Computed properties of AgInGa4Te3SSe4 (Cm)

This crystal was built from AgIn5S4Se4 (P-42m; itself a constructed crystal) by replacing 80% of the In by Ga in an ordered pattern, then replacing 75% of the S by Te in an ordered pattern.

We optimised the atoms and lattice with plane-wave HSE06 in our DFT code, keeping the symmetry. We then ran G0W0@r2SCAN (VASP) on the result.

Computing times, on virtual CPUs of a shared AMD EPYC server
Method | k-points | One run
HSE06 (our DFT code) | 4×4×2 | 3.5 min on 4 CPUs
r2SCAN (our DFT code) | 5×5×2 | 2.5 min on 1 CPU
r2SCAN+D4 (our DFT code) | 5×5×2 | 86 s on 1 CPU
mTASK (VASP) | 5×5×2 | not given
B3LYP (VASP) | 3×3×1 | not given
G0W0@r2SCAN (VASP) | 3×3×1 | not given
evGW0@r2SCAN (VASP) | 2×2×1 | not given
One run is the wall time to compute the 14-atom cell from scratch, at fixed geometry with those k-points, plus any analysis of its bands, orbitals and charges, which differs between methods. Semilocal runs correct the energies, forces and stresses of HSE06 (our DFT code) for a coarse k-mesh, and a single run's time leaves them out.

The G0W0@r2SCAN gap is rough, as its basis and k-mesh aren't fully converged. Spin-orbit coupling is left out of the properties listed below, though the crystal holds Te. The formation energy's elemental references include the S8 molecule. The HSE06 k-mesh is coarse, which can put its gap about 0.05 eV off.

data_AgInGa4Te3SSe4
_symmetry_space_group_name_H-M 'Cm'
_symmetry_Int_Tables_number 8
_cell_length_a 8.012
_cell_length_b 7.976
_cell_length_c 12.284
_cell_angle_alpha 90
_cell_angle_beta 90.91
_cell_angle_gamma 90
loop_
_atom_site_label
_atom_site_fract_x
_atom_site_fract_y
_atom_site_fract_z
Te1 0.0126 0.2186 0.3768
Te2 0.2098 0 0.6207
S1 0.7542 0 0.6434
Se1 0.4912 0.2319 0.8675
Se2 0.2756 0 0.125
Se3 0.7381 0 0.1265
Ag1 0.004 0 0.9971
In1 0.5119 0 0.5104
Ga1 0.2397 0.26 0.7577
Ga2 0.2596 0.249 0.2365

At 0 K, HSE06 finds no imaginary vibration at the zone centre. Its HSE06 energy of mixing from AgInGa4S4Se4 and AgInGa4Te4Se4 in the P-42m structure is +3 meV/atom.

Band gap (eV): HSE06 gives 1.38, G0W0@r2SCAN gives 1.54
Formation energy (eV/atom): HSE06 gives −0.536
Volume per atom (Å³): HSE06 gives 28.03

In HSE06 the gap is direct. The self-consistent evGW0@r2SCAN in the program VASP gives a band gap of 1.52 eV. PBEsol in our DFT code disagrees on the band gap, giving 0.41 eV. r2SCAN in our DFT code disagrees on the band gap, giving 0.84 eV.